Relaxed point defects in Mn3Co4Al (I4/mmm)

Each is one defect in a periodic cell, named by the atoms that it adds and removes. Nearby atoms may have rearranged, and its site needn't be the most stable one. Unless it was free, the lattice is the bulk crystal's, which may come from another functional.

One Al vacancy (Al8Co36Mn27, net moment 115.3 μB), relaxed in r2SCAN:
71
Lattice="-6.0007 -6.0007 -5.6927 -6.0007 6.0007 -5.6927 6.0007 6.0007 -5.6927" pbc="T T T"
Mn -4.005 4.007 -14.241
Co -7.998 1.999 -12.848
Co -4.004 1.999 -12.848
Co -6.001 4.046 -12.802
Co -1.995 4.002 -12.85
Co -4.039 5.977 -12.779
Co -2.005 8.007 -12.844
Mn -8.005 0.02 -11.377
Mn -3.997 0.02 -11.377
Al -6.001 2.004 -11.385
Al -2.001 1.999 -11.4
Mn -3.967 3.967 -11.383
Al -1.988 6 -11.389
Mn -3.972 8.006 -11.392
Al -1.987 10.012 -11.382
Co 0 2.012 -9.978
Co -6.001 4.062 -9.984
Co -4.039 5.999 -9.979
Co -10.008 0.008 -9.928
Co -6.001 0.018 -9.925
Co -1.994 0.008 -9.928
Co -8.009 2.002 -9.927
Co -3.993 2.002 -9.927
Co -1.989 3.997 -9.934
Co 0 6.012 -9.934
Co -1.992 8.006 -9.938
Co 0 10.01 -9.924
Mn -6.001 -1.995 -8.556
Mn -6.001 2.019 -8.557
Mn -2.005 6.004 -8.561
Mn 2.005 6.004 -8.561
Mn -1.997 -1.993 -8.549
Mn -8.013 0.005 -8.525
Mn -3.989 0.005 -8.525
Mn 0 0.072 -8.512
Mn -1.961 1.994 -8.532
Mn 1.96 1.994 -8.532
Mn -3.996 4.003 -8.539
Mn 0 3.981 -8.546
Mn 0 8.014 -8.529
Co -6.001 -3.994 -7.161
Co -4.006 -1.999 -7.157
Co -6.001 0.013 -7.158
Co -3.997 2.006 -7.152
Co -6.001 4 -7.155
Co -3.998 6.003 -7.155
Co 3.998 6.003 -7.155
Co -1.963 -0.024 -7.087
Co -2.002 4.042 -7.127
Co 2.002 4.042 -7.127
Co 0 5.995 -7.148
Al -4.001 -4.001 -5.707
Mn -6.001 -1.991 -5.709
Mn -2.034 -2.034 -5.69
Al -4.013 -0.001 -5.696
Co 0 0.024 -5.739
Mn -6.001 2.008 -5.698
Mn -2.029 2.006 -5.7
Al -4.015 4.011 -5.689
Al 0 4.04 -5.672
Co -1.963 -0.002 -4.286
Co 0 1.974 -4.294
Co -1.996 4.008 -4.254
Co 1.995 4.008 -4.254
Co -4.013 -2.004 -4.241
Co -4.009 2.005 -4.245
Mn -2.001 2 -2.851
Mn 2.001 2 -2.851
Mn -2.005 -1.998 -2.846
Mn 0 0.004 -2.842
Mn 0 0.002 -0.008
